Relaxed surfaces of Ca2SnO4 (Pbam)

Miller indices refer to the conventional cell with roughly a = 5.7 Å, b = 9.7 Å, c = 3.3 Å. A slab's termination, or an adsorbate's site, needn't be the most stable one. Unless it was free, the lattice is the bulk crystal's, which may come from another functional.

A (111) slab (12 Ca, 24 O and 6 Sn atoms), relaxed in r2SCAN+rVV10:
42
Lattice="6.5934 0 0 1.6108 10.0716 0 0 0 22.2469" pbc="T T F"
O 1.711 2.739 7.51
O 4.534 4.114 7.846
Ca 2.848 7.836 7.846
Ca 6.092 2.511 7.974
O 1.964 9.864 7.966
O 7.252 7.41 8.224
Sn 2.641 4.128 8.513
O 4.37 1.049 8.555
Sn 6.733 9.305 8.627
Ca 5.519 5.948 8.719
Ca 2.097 0.932 8.894
O 4.743 8.55 8.95
O 3.125 6.007 9.177
O 7.259 4.592 9.386
O 6.783 1.804 10.144
O 2.857 3.186 10.335
Ca 1.283 6.743 10.49
O 6.938 9.115 10.663
Ca 4.543 1.711 10.815
O 5.627 6.574 11.022
Sn 0.881 3.442 11.123
Sn 4.983 8.478 11.123
O 2.728 0.31 11.225
Ca 3.811 5.173 11.431
O 3.027 7.841 11.584
Ca 0.478 0.141 11.757
O 5.497 3.698 11.912
O 1.571 5.08 12.103
O 1.095 2.292 12.861
O 5.229 0.877 13.07
O 5.223 8.405 13.297
Ca 6.257 5.952 13.353
Ca 2.836 0.936 13.528
Sn 3.232 7.651 13.62
Sn 5.713 2.756 13.733
O 3.985 5.835 13.692
O 2.714 9.546 14.023
Ca 2.262 4.373 14.273
O 1.408 7.092 14.28
O 3.821 2.77 14.401
Ca 7.118 9.12 14.401
O 6.643 4.145 14.737

A (111) slab with H added as an adsorbate (12 Ca, 1 H, 24 O and 6 Sn atoms, net moment 1 μB), relaxed in r2SCAN+rVV10 with the first 23 atoms held:
43
Lattice="6.5934 0 0 1.6108 10.0716 0 0 0 22.2469" pbc="T T F"
O 1.711 2.739 6.26
O 4.534 4.114 6.596
Ca 2.848 7.836 6.596
Ca 6.092 2.511 6.724
O 1.964 9.864 6.716
O 7.252 7.41 6.974
O 4.37 1.049 7.305
Sn 2.641 4.128 7.263
Sn 6.733 9.305 7.377
Ca 5.519 5.948 7.469
Ca 2.097 0.932 7.644
O 4.743 8.55 7.7
O 3.125 6.007 7.927
O 7.259 4.592 8.136
O 6.783 1.804 8.894
O 2.857 3.186 9.085
Ca 1.283 6.743 9.24
O 6.938 9.115 9.413
Ca 4.543 1.711 9.565
O 5.627 6.574 9.772
Sn 0.881 3.442 9.873
Sn 4.983 8.478 9.873
O 2.728 0.31 9.975
Ca 3.84 5.135 10.193
O 3.034 7.826 10.322
Ca 0.479 0.119 10.479
O 5.55 3.68 10.8
O 1.585 5.094 10.851
O 5.174 0.801 11.664
O 1.164 2.367 11.651
Ca 6.26 6.024 12.018
O 5.229 8.378 12.039
Ca 2.846 0.939 12.273
Sn 3.232 7.657 12.361
O 4.003 5.841 12.466
Sn 5.77 2.555 12.601
O 2.722 9.556 12.723
Ca 2.316 4.375 12.965
O 1.403 7.117 13.017
O 3.827 2.792 13.15
Ca 7.135 9.181 13.143
O 6.655 4.327 13.602
H 6.137 4.444 14.403

A (111) slab with H added as an adsorbate (12 Ca, 1 H, 24 O and 6 Sn atoms, net moment 1 μB), relaxed in r2SCAN+rVV10 with the first 23 atoms held:
43
Lattice="6.5934 0 0 1.6108 10.0716 0 0 0 22.2469" pbc="T T F"
O 1.711 2.739 6.26
O 4.534 4.114 6.596
Ca 2.848 7.836 6.596
Ca 6.092 2.511 6.724
O 1.964 9.864 6.716
O 7.252 7.41 6.974
O 4.37 1.049 7.305
Sn 2.641 4.128 7.263
Sn 6.733 9.305 7.377
Ca 5.519 5.948 7.469
Ca 2.097 0.932 7.644
O 4.743 8.55 7.7
O 3.125 6.007 7.927
O 7.259 4.592 8.136
O 6.783 1.804 8.894
O 2.857 3.186 9.085
Ca 1.283 6.743 9.24
O 6.938 9.115 9.413
Ca 4.543 1.711 9.565
O 5.627 6.574 9.772
Sn 0.881 3.442 9.873
Sn 4.983 8.478 9.873
O 2.728 0.31 9.975
Ca 3.841 5.13 10.187
O 3.028 7.843 10.314
Ca 0.476 0.129 10.475
O 5.532 3.634 10.804
O 1.579 5.091 10.838
O 1.245 2.318 11.598
O 5.157 0.881 11.734
Ca 6.221 5.959 12.092
O 5.211 8.412 12.055
Ca 2.853 0.882 12.278
Sn 3.222 7.657 12.347
O 3.966 5.835 12.429
Sn 5.961 2.601 12.637
O 2.702 9.56 12.706
Ca 2.196 4.498 13.009
O 1.411 7.095 13.027
Ca 7.135 9.161 13.156
O 3.716 2.755 13.452
O 6.639 4.257 13.507
H 4.01 2.851 14.364

A (111) slab (12 Ca, 24 O and 6 Sn atoms), relaxed in HSE06+D4 with the first 23 atoms held:
42
Lattice="6.5934 0 0 1.6108 10.0716 0 0 0 22.2469" pbc="T T F"
O 1.711 2.739 6.26
O 4.534 4.114 6.596
Ca 2.848 7.836 6.596
Ca 6.092 2.511 6.724
O 1.964 9.864 6.716
O 7.252 7.41 6.974
O 4.37 1.049 7.305
Sn 2.641 4.128 7.263
Sn 6.733 9.305 7.377
Ca 5.519 5.948 7.469
Ca 2.097 0.932 7.644
O 4.743 8.55 7.7
O 3.125 6.007 7.927
O 7.259 4.592 8.136
O 6.783 1.804 8.894
O 2.857 3.186 9.085
Ca 1.283 6.743 9.24
O 6.938 9.115 9.413
Ca 4.543 1.711 9.565
O 5.627 6.574 9.772
Sn 0.881 3.442 9.873
Sn 4.983 8.478 9.873
O 2.728 0.31 9.975
Ca 3.816 5.172 10.177
O 3.03 7.85 10.326
Ca 0.48 0.151 10.499
O 5.499 3.693 10.652
O 1.574 5.075 10.843
O 1.087 2.296 11.6
O 5.233 0.89 11.819
O 5.217 8.404 12.035
Ca 6.26 5.953 12.104
Ca 2.831 0.946 12.269
O 3.984 5.848 12.433
Sn 3.232 7.655 12.35
Sn 5.709 2.763 12.467
O 2.72 9.54 12.763
Ca 2.268 4.373 13.01
O 1.414 7.104 13.011
O 3.825 2.772 13.139
Ca 7.122 9.12 13.114
O 6.649 4.135 13.471

A (111) slab with H added as an adsorbate (12 Ca, 1 H, 24 O and 6 Sn atoms, net moment 1 μB), relaxed in HSE06+D4 with the first 23 atoms held:
43
Lattice="6.5934 0 0 1.6108 10.0716 0 0 0 22.2469" pbc="T T F"
O 1.711 2.739 6.26
O 4.534 4.114 6.596
Ca 2.848 7.836 6.596
Ca 6.092 2.511 6.724
O 1.964 9.864 6.716
O 7.252 7.41 6.974
O 4.37 1.049 7.305
Sn 2.641 4.128 7.263
Sn 6.733 9.305 7.377
Ca 5.519 5.948 7.469
Ca 2.097 0.932 7.644
O 4.743 8.55 7.7
O 3.125 6.007 7.927
O 7.259 4.592 8.136
O 6.783 1.804 8.894
O 2.857 3.186 9.085
Ca 1.283 6.743 9.24
O 6.938 9.115 9.413
Ca 4.543 1.711 9.565
O 5.627 6.574 9.772
Sn 0.881 3.442 9.873
Sn 4.983 8.478 9.873
O 2.728 0.31 9.975
Ca 3.844 5.133 10.188
O 3.036 7.837 10.313
Ca 0.48 0.128 10.471
O 5.553 3.676 10.789
O 1.588 5.089 10.841
O 1.157 2.371 11.64
O 5.174 0.811 11.658
Ca 6.261 6.027 12.017
O 5.223 8.374 12.028
Ca 2.841 0.949 12.261
Sn 3.23 7.661 12.338
O 4 5.856 12.454
Sn 5.765 2.563 12.587
O 2.728 9.552 12.713
Ca 2.328 4.375 12.95
O 1.409 7.132 12.997
O 3.827 2.788 13.143
Ca 7.138 9.182 13.107
O 6.671 4.327 13.595
H 6.181 4.423 14.413
